Relaxed structures from a DFT study of these cases:
- P in place of one Al atom in the top plane of the Al/Ni-terminated NiAl(110) surface
- P in place of one Al atom 2.1 Å below the Al/Ni-terminated NiAl(110) surface
- P in place of one Al atom 4.2 Å below the Al/Ni-terminated NiAl(110) surface

They can include metastable forms, forms that only their symmetry keeps from distorting, and reference structures, such as a clean host or a free molecule. Many lattices were held, and may come from another functional. Learned potentials proposed many of the starting structures, and made any amorphous part.

A slab (35 Al, 36 Ni and 1 P atoms), relaxed in rev-vdW-DF2 with the first 24 atoms held:
72
Lattice="8.6358 0 0 -2.8786 8.1419 0 0 0 23.7" pbc="T T F"
Ni 0 0 5.5
Al 6.237 0.678 5.5
Ni 3.838 1.357 5.5
Al 1.439 2.035 5.5
Ni -0.96 2.714 5.5
Al 5.277 3.392 5.5
Ni 2.879 4.071 5.5
Al 0.48 4.75 5.5
Ni -1.919 5.428 5.5
Al 4.318 6.106 5.5
Ni 1.919 6.785 5.5
Al -0.48 7.463 5.5
Al 4.318 0 7.535
Ni 1.919 0.678 7.535
Al -0.48 1.357 7.535
Ni 5.757 2.035 7.535
Al 3.358 2.714 7.535
Ni 0.959 3.392 7.535
Al -1.439 4.071 7.535
Ni 4.798 4.75 7.535
Al 2.399 5.428 7.535
Ni 0 6.106 7.535
Al -2.399 6.785 7.535
Ni 3.838 7.463 7.535
Ni 0 0.003 9.563
Al 6.236 0.68 9.569
Ni 3.838 1.357 9.569
Al 1.44 2.035 9.569
Ni 7.676 2.711 9.563
Al 5.276 3.389 9.567
Ni 2.88 4.067 9.563
Al 0.48 4.748 9.566
Ni -1.919 5.428 9.562
Al 4.317 6.108 9.566
Ni 1.918 6.789 9.563
Al -0.479 7.467 9.567
Ni 1.932 0.685 11.608
Al -0.48 1.357 11.608
Ni 5.745 2.029 11.608
Al 3.353 2.727 11.614
Ni 0.957 3.383 11.603
Al 7.187 4.062 11.595
Ni 4.798 4.743 11.594
Al 2.399 5.428 11.592
Ni 0.001 6.112 11.594
Al -2.389 6.794 11.595
Ni 3.84 7.472 11.603
Al 1.444 8.129 11.614
Ni 0.013 0.004 13.632
Ni 3.838 1.357 13.603
Ni 7.664 2.71 13.632
Al 0.442 4.733 13.586
Ni -1.918 5.428 13.614
Al 4.358 6.123 13.586
Al 6.238 0.665 13.659
Al 1.438 2.05 13.66
Al 5.266 3.399 13.655
Ni 2.86 4.131 13.676
Ni 1.939 6.724 13.675
Al -0.468 7.457 13.655
Ni 1.911 0.681 15.571
Ni 5.765 2.034 15.571
Ni 1.008 3.5 15.58
Ni 4.692 4.806 15.573
P 2.398 5.429 15.619
Ni 0.106 6.05 15.572
Ni 3.79 7.355 15.579
Al 4.303 0.039 15.742
Al 3.374 2.675 15.742
Al 7.157 4.08 15.748
Al -2.36 6.777 15.748
Al -0.48 1.357 15.752

A slab (35 Al, 36 Ni and 1 P atoms), relaxed in rev-vdW-DF2 with the first 24 atoms held:
72
Lattice="8.6358 0 0 -2.8786 8.1419 0 0 0 23.7" pbc="T T F"
Ni 0 0 5.5
Al 6.237 0.678 5.5
Ni 3.838 1.357 5.5
Al 1.439 2.035 5.5
Ni -0.96 2.714 5.5
Al 5.277 3.392 5.5
Ni 2.879 4.071 5.5
Al 0.48 4.75 5.5
Ni -1.919 5.428 5.5
Al 4.318 6.106 5.5
Ni 1.919 6.785 5.5
Al -0.48 7.463 5.5
Al 4.318 0 7.535
Ni 1.919 0.678 7.535
Al -0.48 1.357 7.535
Ni 5.757 2.035 7.535
Al 3.358 2.714 7.535
Ni 0.959 3.392 7.535
Al -1.439 4.071 7.535
Ni 4.798 4.75 7.535
Al 2.399 5.428 7.535
Ni 0 6.106 7.535
Al -2.399 6.785 7.535
Ni 3.838 7.463 7.535
Ni 3.831 1.35 9.548
Ni -0.96 2.714 9.546
Ni 2.879 4.071 9.546
Ni -1.912 5.435 9.548
Al 6.23 0.697 9.588
Al 1.427 2.027 9.563
Al 5.277 3.392 9.575
Al 0.492 4.758 9.563
Al 4.325 6.088 9.588
Ni 1.936 6.794 9.571
Al -0.48 7.463 9.574
Ni 5.74 8.132 9.571
Al 3.314 2.694 11.546
Al -1.396 4.091 11.546
Al 4.32 0.019 11.605
Ni 1.903 0.67 11.612
Al 8.142 1.365 11.603
Ni 0.959 3.392 11.602
Al 2.412 5.419 11.604
Ni 0.016 6.115 11.612
Al 6.235 6.766 11.605
Ni 3.838 7.463 11.591
Ni 5.732 2.118 11.694
Ni 4.822 4.667 11.693
Ni 0.011 0 13.612
Al 6.252 0.641 13.626
Ni 3.882 1.458 13.614
Al 1.421 2.043 13.637
Ni 7.583 2.769 13.614
P 5.278 3.393 13.626
Ni 2.972 4.016 13.614
Al 0.498 4.742 13.637
Ni 6.673 5.327 13.614
Al 4.303 6.144 13.627
Ni 1.909 6.785 13.612
Al -0.48 7.464 13.634
Ni 5.727 2.124 15.45
Ni 4.829 4.661 15.45
Ni 1.903 0.673 15.554
Ni 0.96 3.392 15.568
Ni 0.017 6.113 15.554
Ni 3.839 7.464 15.56
Al 4.321 0.021 15.729
Al 8.134 1.367 15.731
Al 2.421 5.418 15.731
Al 6.235 6.764 15.73
Al 3.312 2.693 15.858
Al -1.391 4.092 15.859

A slab (35 Al, 36 Ni and 1 P atoms), relaxed in rev-vdW-DF2 with the first 24 atoms held:
72
Lattice="8.6358 0 0 -2.8786 8.1419 0 0 0 23.7" pbc="T T F"
Ni 0 0 5.5
Al 6.237 0.678 5.5
Ni 3.838 1.357 5.5
Al 1.439 2.035 5.5
Ni -0.96 2.714 5.5
Al 5.277 3.392 5.5
Ni 2.879 4.071 5.5
Al 0.48 4.75 5.5
Ni -1.919 5.428 5.5
Al 4.318 6.106 5.5
Ni 1.919 6.785 5.5
Al -0.48 7.463 5.5
Al 4.318 0 7.535
Ni 1.919 0.678 7.535
Al -0.48 1.357 7.535
Ni 5.757 2.035 7.535
Al 3.358 2.714 7.535
Ni 0.959 3.392 7.535
Al -1.439 4.071 7.535
Ni 4.798 4.75 7.535
Al 2.399 5.428 7.535
Ni 0 6.106 7.535
Al -2.399 6.785 7.535
Ni 3.838 7.463 7.535
Al 1.396 2.016 9.525
Al 5.321 3.412 9.525
Ni 1.919 6.785 9.546
Al 6.225 0.683 9.572
Ni 3.815 1.429 9.644
Ni -0.959 2.714 9.559
Ni 2.901 3.999 9.643
Al 0.492 4.745 9.572
Ni -1.902 5.441 9.568
Al 4.313 6.092 9.573
Al -0.475 7.478 9.573
Ni 5.74 8.128 9.568
Ni 1.975 0.778 11.594
Al 8.141 1.365 11.592
Ni 5.661 2.082 11.596
P 3.358 2.714 11.577
Ni 1.056 3.346 11.596
Al -1.424 4.063 11.593
Ni 4.743 4.65 11.594
Al 2.382 5.469 11.588
Ni -0.014 6.104 11.604
Al -2.399 6.785 11.589
Ni 3.853 7.466 11.604
Al 1.457 8.1 11.588
Ni 3.812 1.446 13.501
Ni 2.905 3.982 13.501
Al 6.219 0.69 13.623
Ni -0.959 2.714 13.616
Al 0.498 4.738 13.623
Ni -1.899 5.443 13.596
Al 4.316 6.082 13.62
Ni 1.919 6.784 13.618
Al -0.477 7.488 13.619
Ni 5.738 8.126 13.596
Al 1.389 2.011 13.677
Al 5.328 3.417 13.677
Ni 0.016 6.117 15.538
Ni 3.823 7.452 15.538
Ni 1.916 0.671 15.571
Ni 5.76 2.036 15.571
Ni 0.958 3.392 15.571
Ni 4.802 4.757 15.571
Al 4.312 0.024 15.723
Al 2.405 5.404 15.723
Al -2.398 6.785 15.745
Al 8.145 1.343 15.76
Al 3.359 2.714 15.752
Al -1.427 4.084 15.76
